Relaxed structures from a DFT study of the reaction AsH3(g) + H* → AsH2* + H2(g) (exchange with a surface group; the two bonds swap partners) at a surface Ge atom next to Ge on H-covered Si(001)-2×1

They can include metastable forms and reference structures, such as a clean host or a free molecule. Learned potentials proposed many of the starting structures, and made any amorphous part.

A slab (AsGe2H51Si110), relaxed in r2SCAN+rVV10 with the first 64 atoms held:
164
Lattice="15.3748 0 0 0 15.3748 0 0 0 27.5" pbc="T T F"
H 1.922 0.789 6
H 5.766 0.789 6
H 9.609 0.789 6
H 13.453 0.789 6
H 1.922 3.055 6
H 5.766 3.055 6
H 9.609 3.055 6
H 13.453 3.055 6
H 1.922 4.633 6
H 5.766 4.633 6
H 9.609 4.633 6
H 13.453 4.633 6
H 1.922 6.899 6
H 5.766 6.899 6
H 9.609 6.899 6
H 13.453 6.899 6
H 1.922 8.476 6
H 5.766 8.476 6
H 9.609 8.476 6
H 13.453 8.476 6
H 1.922 10.742 6
H 5.766 10.742 6
H 9.609 10.742 6
H 13.453 10.742 6
H 1.922 12.32 6
H 5.766 12.32 6
H 9.609 12.32 6
H 13.453 12.32 6
H 1.922 14.586 6
H 5.766 14.586 6
H 9.609 14.586 6
H 13.453 14.586 6
Si 1.922 1.922 6.968
Si 5.766 1.922 6.968
Si 9.609 1.922 6.968
Si 13.453 1.922 6.968
Si 1.922 5.766 6.968
Si 5.766 5.766 6.968
Si 9.609 5.766 6.968
Si 13.453 5.766 6.968
Si 1.922 9.609 6.968
Si 5.766 9.609 6.968
Si 9.609 9.609 6.968
Si 13.453 9.609 6.968
Si 1.922 13.453 6.968
Si 5.766 13.453 6.968
Si 9.609 13.453 6.968
Si 13.453 13.453 6.968
Si 0 1.922 8.327
Si 3.844 1.922 8.327
Si 7.687 1.922 8.327
Si 11.531 1.922 8.327
Si 0 5.766 8.327
Si 3.844 5.766 8.327
Si 7.687 5.766 8.327
Si 11.531 5.766 8.327
Si 0 9.609 8.327
Si 3.844 9.609 8.327
Si 7.687 9.609 8.327
Si 11.531 9.609 8.327
Si 0 13.453 8.327
Si 3.844 13.453 8.327
Si 7.687 13.453 8.327
Si 11.531 13.453 8.327
Si 3.877 0 9.684
Si 7.653 0 9.683
Si 11.564 -0.001 9.682
Si 15.343 0 9.683
Si 3.875 3.843 9.683
Si 7.655 3.844 9.684
Si 11.563 3.843 9.684
Si 15.343 3.843 9.683
Si 3.878 7.687 9.685
Si 7.656 7.687 9.686
Si 11.562 7.688 9.686
Si 15.341 7.688 9.684
Si 3.876 11.532 9.683
Si 7.655 11.531 9.684
Si 11.563 11.531 9.684
Si 15.343 11.532 9.683
Si 1.922 0 10.958
Si 9.609 -0.001 10.954
Si 1.922 3.843 10.958
Si 9.609 3.845 10.96
Si 1.922 7.687 10.958
Si 9.609 7.688 10.966
Si 1.922 11.531 10.958
Si 9.609 11.53 10.96
Si 5.764 0.001 11.126
Si 5.764 3.842 11.124
Si 13.454 3.841 11.122
Si 5.768 7.687 11.13
Si 13.451 7.689 11.126
Si 5.764 11.533 11.124
Si 13.454 11.533 11.123
Si 13.454 15.373 11.122
Si 1.922 1.921 12.274
Si 9.609 1.919 12.271
Si 1.922 5.766 12.273
Si 9.609 5.764 12.281
Si 1.922 9.609 12.274
Si 9.609 9.611 12.283
Si 1.922 13.453 12.274
Si 9.609 13.455 12.273
Si 5.764 1.922 12.528
Si 13.454 1.918 12.522
Si 5.762 5.76 12.528
Si 13.456 5.763 12.522
Si 5.763 9.614 12.527
Si 13.455 9.614 12.526
Si 5.765 13.454 12.527
Si 13.454 13.454 12.526
Si 0.108 1.919 13.764
Si 3.733 1.922 13.77
Si 7.797 1.915 13.765
Si 11.425 1.913 13.761
Si 7.791 5.741 13.767
Si 11.43 5.743 13.763
Si 0.108 5.766 13.764
Si 3.733 5.763 13.77
Si 0.11 9.61 13.768
Si 3.734 9.61 13.769
Si 7.791 9.634 13.768
Si 11.428 9.634 13.767
Si 0.109 13.453 13.767
Si 3.734 13.454 13.769
Si 7.797 13.459 13.766
Si 11.422 13.459 13.765
Si 0.717 0 14.987
Si 3.126 0.001 14.989
Si 8.406 0 14.988
Si 10.814 0 14.987
Si 0.709 3.843 14.981
Si 3.114 3.843 14.986
Si 8.418 3.829 14.982
Si 10.824 3.829 14.983
Si 0.717 7.687 14.986
Si 3.126 7.687 14.988
Ge 8.365 7.687 15.033
Ge 10.855 7.687 15.031
Si 0.718 11.531 14.987
Si 3.126 11.532 14.988
Si 8.405 11.546 14.991
Si 10.814 11.546 14.991
H 0.181 0 16.38
H 3.662 0.002 16.383
H 7.869 0.001 16.381
H 11.353 0.001 16.379
H 0.173 3.843 16.375
H 3.632 3.843 16.384
H 7.906 3.829 16.383
H 11.357 3.829 16.378
H 0.181 7.686 16.379
H 3.662 7.686 16.382
H 0.182 11.531 16.381
H 3.661 11.532 16.382
H 7.868 11.545 16.384
H 11.352 11.546 16.383
H 7.805 7.684 16.463
H 11.415 7.686 16.461
H 5.724 2.713 17.693
H 5.709 4.885 17.702
As 6.137 3.798 18.67
H 4.769 3.785 19.33

A slab (AsGe2H51Si110), relaxed in r2SCAN+rVV10 with the first 64 atoms held:
164
Lattice="15.3748 0 0 0 15.3748 0 0 0 27.5" pbc="T T F"
H 1.922 0.789 6
H 5.766 0.789 6
H 9.609 0.789 6
H 13.453 0.789 6
H 1.922 3.055 6
H 5.766 3.055 6
H 9.609 3.055 6
H 13.453 3.055 6
H 1.922 4.633 6
H 5.766 4.633 6
H 9.609 4.633 6
H 13.453 4.633 6
H 1.922 6.899 6
H 5.766 6.899 6
H 9.609 6.899 6
H 13.453 6.899 6
H 1.922 8.476 6
H 5.766 8.476 6
H 9.609 8.476 6
H 13.453 8.476 6
H 1.922 10.742 6
H 5.766 10.742 6
H 9.609 10.742 6
H 13.453 10.742 6
H 1.922 12.32 6
H 5.766 12.32 6
H 9.609 12.32 6
H 13.453 12.32 6
H 1.922 14.586 6
H 5.766 14.586 6
H 9.609 14.586 6
H 13.453 14.586 6
Si 1.922 1.922 6.968
Si 5.766 1.922 6.968
Si 9.609 1.922 6.968
Si 13.453 1.922 6.968
Si 1.922 5.766 6.968
Si 5.766 5.766 6.968
Si 9.609 5.766 6.968
Si 13.453 5.766 6.968
Si 1.922 9.609 6.968
Si 5.766 9.609 6.968
Si 9.609 9.609 6.968
Si 13.453 9.609 6.968
Si 1.922 13.453 6.968
Si 5.766 13.453 6.968
Si 9.609 13.453 6.968
Si 13.453 13.453 6.968
Si 0 1.922 8.327
Si 3.844 1.922 8.327
Si 7.687 1.922 8.327
Si 11.531 1.922 8.327
Si 0 5.766 8.327
Si 3.844 5.766 8.327
Si 7.687 5.766 8.327
Si 11.531 5.766 8.327
Si 0 9.609 8.327
Si 3.844 9.609 8.327
Si 7.687 9.609 8.327
Si 11.531 9.609 8.327
Si 0 13.453 8.327
Si 3.844 13.453 8.327
Si 7.687 13.453 8.327
Si 11.531 13.453 8.327
Si 3.876 0 9.683
Si 7.653 0 9.683
Si 11.564 -0.001 9.682
Si 15.342 0 9.682
Si 3.876 3.843 9.684
Si 7.654 3.844 9.685
Si 11.562 3.844 9.684
Si 15.343 3.843 9.682
Si 3.879 7.687 9.686
Si 7.656 7.687 9.687
Si 11.561 7.687 9.687
Si 15.342 7.687 9.685
Si 3.876 11.532 9.683
Si 7.655 11.531 9.684
Si 11.564 11.531 9.683
Si 15.343 11.532 9.682
Si 1.921 -0.001 10.956
Si 9.609 0 10.954
Si 1.922 3.844 10.959
Si 9.608 3.847 10.962
Si 1.923 7.686 10.96
Si 9.608 7.686 10.968
Si 1.922 11.531 10.957
Si 9.61 11.532 10.957
Si 5.764 0 11.124
Si 13.453 -0.001 11.123
Si 5.764 3.844 11.127
Si 13.454 3.84 11.121
Si 5.768 7.686 11.132
Si 13.451 7.688 11.126
Si 5.764 11.533 11.123
Si 13.455 11.535 11.12
Si 1.92 1.92 12.272
Si 9.61 1.92 12.27
Si 1.924 5.764 12.277
Si 9.605 5.763 12.288
Si 1.923 9.609 12.273
Si 9.612 9.614 12.278
Si 1.922 13.453 12.273
Si 9.609 13.455 12.271
Si 5.764 1.921 12.526
Si 13.453 1.919 12.523
Si 5.764 5.761 12.536
Si 13.455 5.76 12.522
Si 5.764 9.613 12.527
Si 13.456 9.616 12.521
Si 5.765 13.454 12.527
Si 13.454 13.454 12.525
Si 0.107 1.919 13.764
Si 3.732 1.919 13.765
Si 7.797 1.915 13.761
Si 11.423 1.915 13.762
Si 7.79 5.744 13.783
Si 11.43 5.74 13.765
Si 0.106 5.763 13.764
Si 3.733 5.762 13.779
Si 0.109 9.612 13.764
Si 3.733 9.61 13.768
Si 7.795 9.637 13.762
Si 11.431 9.638 13.762
Si 0.109 13.453 13.766
Si 3.734 13.453 13.768
Si 7.797 13.46 13.764
Si 11.422 13.46 13.763
Si 0.717 -0.001 14.986
Si 3.125 -0.001 14.987
Si 8.406 0.001 14.985
Si 10.813 0 14.985
Si 0.71 3.841 14.983
Si 3.117 3.836 14.988
Si 8.41 3.823 14.992
Si 10.818 3.828 14.988
Si 0.708 7.687 14.982
Si 3.115 7.689 14.986
Ge 8.377 7.698 15.032
Ge 10.865 7.691 15.025
Si 0.717 11.531 14.986
Si 3.125 11.531 14.987
Si 8.406 11.547 14.989
Si 10.815 11.547 14.988
H 0.18 0 16.379
H 3.661 0.001 16.38
H 7.868 0.002 16.378
H 11.351 0.001 16.378
H 0.175 3.84 16.377
H 3.639 3.82 16.385
H 7.882 3.799 16.388
H 11.356 3.827 16.381
H 0.174 7.689 16.376
H 3.633 7.702 16.386
H 0.18 11.531 16.38
H 3.66 11.531 16.381
H 7.868 11.543 16.382
H 11.353 11.546 16.381
H 5.822 5.778 16.523
H 7.836 7.724 16.466
H 11.424 7.692 16.455
As 5.646 5.741 18.032
H 5.618 7.256 18.105
H 7.148 5.721 18.247

A slab (AsGe2H51Si110), relaxed in r2SCAN+rVV10 with the first 64 atoms held:
164
Lattice="15.3748 0 0 0 15.3748 0 0 0 27.5" pbc="T T F"
H 1.922 0.789 6
H 5.766 0.789 6
H 9.609 0.789 6
H 13.453 0.789 6
H 1.922 3.055 6
H 5.766 3.055 6
H 9.609 3.055 6
H 13.453 3.055 6
H 1.922 4.633 6
H 5.766 4.633 6
H 9.609 4.633 6
H 13.453 4.633 6
H 1.922 6.899 6
H 5.766 6.899 6
H 9.609 6.899 6
H 13.453 6.899 6
H 1.922 8.476 6
H 5.766 8.476 6
H 9.609 8.476 6
H 13.453 8.476 6
H 1.922 10.742 6
H 5.766 10.742 6
H 9.609 10.742 6
H 13.453 10.742 6
H 1.922 12.32 6
H 5.766 12.32 6
H 9.609 12.32 6
H 13.453 12.32 6
H 1.922 14.586 6
H 5.766 14.586 6
H 9.609 14.586 6
H 13.453 14.586 6
Si 1.922 1.922 6.968
Si 5.766 1.922 6.968
Si 9.609 1.922 6.968
Si 13.453 1.922 6.968
Si 1.922 5.766 6.968
Si 5.766 5.766 6.968
Si 9.609 5.766 6.968
Si 13.453 5.766 6.968
Si 1.922 9.609 6.968
Si 5.766 9.609 6.968
Si 9.609 9.609 6.968
Si 13.453 9.609 6.968
Si 1.922 13.453 6.968
Si 5.766 13.453 6.968
Si 9.609 13.453 6.968
Si 13.453 13.453 6.968
Si 0 1.922 8.327
Si 3.844 1.922 8.327
Si 7.687 1.922 8.327
Si 11.531 1.922 8.327
Si 0 5.766 8.327
Si 3.844 5.766 8.327
Si 7.687 5.766 8.327
Si 11.531 5.766 8.327
Si 0 9.609 8.327
Si 3.844 9.609 8.327
Si 7.687 9.609 8.327
Si 11.531 9.609 8.327
Si 0 13.453 8.327
Si 3.844 13.453 8.327
Si 7.687 13.453 8.327
Si 11.531 13.453 8.327
Si 3.876 0 9.683
Si 7.653 0 9.682
Si 11.565 0 9.682
Si 15.343 0 9.683
Si 3.876 3.843 9.683
Si 7.655 3.844 9.685
Si 11.563 3.844 9.685
Si 15.343 3.843 9.683
Si 3.878 7.687 9.686
Si 7.657 7.687 9.687
Si 11.562 7.687 9.687
Si 15.341 7.687 9.686
Si 3.875 11.532 9.682
Si 7.655 11.531 9.683
Si 11.564 11.531 9.683
Si 15.343 11.532 9.683
Si 1.922 0 10.958
Si 9.609 -0.001 10.952
Si 1.922 3.844 10.958
Si 9.609 3.846 10.961
Si 1.922 7.687 10.958
Si 9.609 7.685 10.968
Si 1.922 11.531 10.958
Si 9.61 11.531 10.957
Si 5.764 0 11.124
Si 13.455 -0.001 11.124
Si 5.764 3.842 11.124
Si 13.454 3.842 11.124
Si 5.768 7.687 11.129
Si 13.451 7.687 11.129
Si 5.764 11.534 11.122
Si 13.455 11.533 11.122
Si 1.922 1.922 12.274
Si 9.61 1.919 12.267
Si 1.922 5.765 12.274
Si 9.609 5.763 12.289
Si 1.922 9.609 12.274
Si 9.61 9.613 12.278
Si 1.922 13.453 12.274
Si 9.609 13.454 12.271
Si 5.764 1.921 12.525
Si 13.455 1.92 12.524
Si 5.764 5.761 12.529
Si 13.454 5.761 12.529
Si 5.762 9.615 12.524
Si 13.456 9.614 12.525
Si 5.765 13.454 12.526
Si 13.454 13.454 12.526
Si 0.11 1.922 13.767
Si 3.734 1.922 13.768
Si 7.797 1.914 13.759
Si 11.422 1.914 13.758
Si 7.79 5.741 13.776
Si 11.428 5.74 13.775
Si 0.11 5.765 13.768
Si 3.733 5.765 13.768
Si 0.11 9.61 13.767
Si 3.734 9.61 13.767
Si 7.791 9.637 13.76
Si 11.428 9.636 13.763
Si 0.11 13.453 13.767
Si 3.734 13.453 13.767
Si 7.797 13.459 13.764
Si 11.422 13.459 13.764
Si 0.718 0 14.987
Si 3.126 0 14.987
Si 8.406 0.001 14.984
Si 10.814 0.001 14.984
Si 0.718 3.843 14.988
Si 3.126 3.843 14.988
Si 8.406 3.822 14.99
Si 10.817 3.821 14.992
Si 0.718 7.688 14.987
Si 3.127 7.688 14.987
Ge 8.362 7.696 15.031
Ge 10.854 7.693 15.033
Si 0.718 11.532 14.987
Si 3.126 11.532 14.987
Si 8.405 11.546 14.988
Si 10.814 11.546 14.989
H 0.182 0 16.381
H 3.662 0 16.381
H 7.868 0.003 16.377
H 11.352 0.004 16.377
H 0.182 3.842 16.381
H 3.662 3.843 16.382
H 7.858 3.803 16.38
H 11.363 3.806 16.381
H 0.182 7.688 16.38
H 3.662 7.688 16.381
H 0.182 11.531 16.381
H 3.662 11.532 16.381
H 7.866 11.542 16.38
H 11.351 11.544 16.381
H 7.795 7.715 16.458
H 11.416 7.706 16.462
H 9.751 5.775 17.451
As 8.97 5.537 18.731
H 9.585 4.159 18.892
H 10.069 6.173 19.564

A slab (AsGe2H49Si110), relaxed in r2SCAN+rVV10 with the first 64 atoms held:
162
Lattice="15.3748 0 0 0 15.3748 0 0 0 27.5" pbc="T T F"
H 1.922 0.789 6
H 5.766 0.789 6
H 9.609 0.789 6
H 13.453 0.789 6
H 1.922 3.055 6
H 5.766 3.055 6
H 9.609 3.055 6
H 13.453 3.055 6
H 1.922 4.633 6
H 5.766 4.633 6
H 9.609 4.633 6
H 13.453 4.633 6
H 1.922 6.899 6
H 5.766 6.899 6
H 9.609 6.899 6
H 13.453 6.899 6
H 1.922 8.476 6
H 5.766 8.476 6
H 9.609 8.476 6
H 13.453 8.476 6
H 1.922 10.742 6
H 5.766 10.742 6
H 9.609 10.742 6
H 13.453 10.742 6
H 1.922 12.32 6
H 5.766 12.32 6
H 9.609 12.32 6
H 13.453 12.32 6
H 1.922 14.586 6
H 5.766 14.586 6
H 9.609 14.586 6
H 13.453 14.586 6
Si 1.922 1.922 6.968
Si 5.766 1.922 6.968
Si 9.609 1.922 6.968
Si 13.453 1.922 6.968
Si 1.922 5.766 6.968
Si 5.766 5.766 6.968
Si 9.609 5.766 6.968
Si 13.453 5.766 6.968
Si 1.922 9.609 6.968
Si 5.766 9.609 6.968
Si 9.609 9.609 6.968
Si 13.453 9.609 6.968
Si 1.922 13.453 6.968
Si 5.766 13.453 6.968
Si 9.609 13.453 6.968
Si 13.453 13.453 6.968
Si 0 1.922 8.327
Si 3.844 1.922 8.327
Si 7.687 1.922 8.327
Si 11.531 1.922 8.327
Si 0 5.766 8.327
Si 3.844 5.766 8.327
Si 7.687 5.766 8.327
Si 11.531 5.766 8.327
Si 0 9.609 8.327
Si 3.844 9.609 8.327
Si 7.687 9.609 8.327
Si 11.531 9.609 8.327
Si 0 13.453 8.327
Si 3.844 13.453 8.327
Si 7.687 13.453 8.327
Si 11.531 13.453 8.327
Si 3.876 0 9.684
Si 7.654 0 9.683
Si 11.565 0 9.683
Si 15.342 0 9.684
Si 3.875 3.843 9.683
Si 7.655 3.844 9.684
Si 11.564 3.843 9.684
Si 15.343 3.843 9.683
Si 3.878 7.687 9.685
Si 7.657 7.688 9.687
Si 11.562 7.687 9.686
Si 15.341 7.687 9.685
Si 3.875 11.532 9.683
Si 7.655 11.531 9.684
Si 11.564 11.531 9.683
Si 15.343 11.532 9.683
Si 1.922 0 10.958
Si 9.609 0 10.956
Si 1.922 3.843 10.958
Si 9.609 3.845 10.96
Si 1.922 7.687 10.959
Si 9.609 7.688 10.966
Si 1.922 11.531 10.958
Si 9.611 11.532 10.958
Si 5.764 0 11.124
Si 13.453 -0.001 11.125
Si 5.764 3.842 11.123
Si 13.454 3.84 11.122
Si 5.767 7.687 11.128
Si 13.451 7.687 11.129
Si 5.763 11.533 11.123
Si 13.454 11.533 11.123
Si 1.922 1.922 12.274
Si 9.609 1.921 12.272
Si 1.922 5.765 12.274
Si 9.61 5.764 12.282
Si 1.923 9.609 12.275
Si 9.611 9.613 12.28
Si 1.922 13.453 12.274
Si 9.609 13.454 12.272
Si 5.765 1.921 12.527
Si 13.453 1.921 12.527
Si 5.763 5.761 12.526
Si 13.456 5.759 12.524
Si 5.762 9.614 12.525
Si 13.454 9.614 12.526
Si 5.764 13.454 12.526
Si 13.453 13.453 12.527
Si 0.109 1.921 13.768
Si 3.734 1.921 13.768
Si 7.796 1.917 13.765
Si 11.421 1.916 13.766
Si 7.791 5.741 13.765
Si 11.429 5.737 13.766
Si 0.109 5.763 13.767
Si 3.734 5.764 13.769
Si 0.109 9.611 13.767
Si 3.734 9.61 13.77
Si 7.79 9.638 13.76
Si 11.428 9.635 13.767
Si 0.109 13.453 13.768
Si 3.734 13.453 13.768
Si 7.796 13.459 13.763
Si 11.421 13.458 13.766
Si 0.718 0 14.988
Si 3.126 0 14.988
Si 8.404 0 14.986
Si 10.812 0 14.987
Si 0.718 3.843 14.988
Si 3.126 3.843 14.988
Si 8.404 3.83 14.992
Si 10.812 3.828 14.992
Si 0.713 7.687 14.984
Si 3.121 7.686 14.986
Ge 8.358 7.692 15.035
Ge 10.853 7.685 15.025
Si 0.718 11.531 14.988
Si 3.126 11.532 14.989
Si 8.402 11.546 14.989
Si 10.811 11.545 14.992
H 0.182 -0.001 16.381
H 3.661 0 16.381
H 7.866 -0.001 16.379
H 11.349 0 16.38
H 0.182 3.843 16.381
H 3.663 3.844 16.382
H 7.865 3.829 16.384
H 11.351 3.83 16.384
H 0.179 7.686 16.379
H 3.647 7.685 16.384
H 0.182 11.531 16.382
H 3.662 11.532 16.383
H 7.861 11.549 16.381
H 11.348 11.544 16.386
H 11.4 7.687 16.462
H 6.18 8.154 16.938
As 7.543 7.607 17.336
H 8.063 9.008 17.615
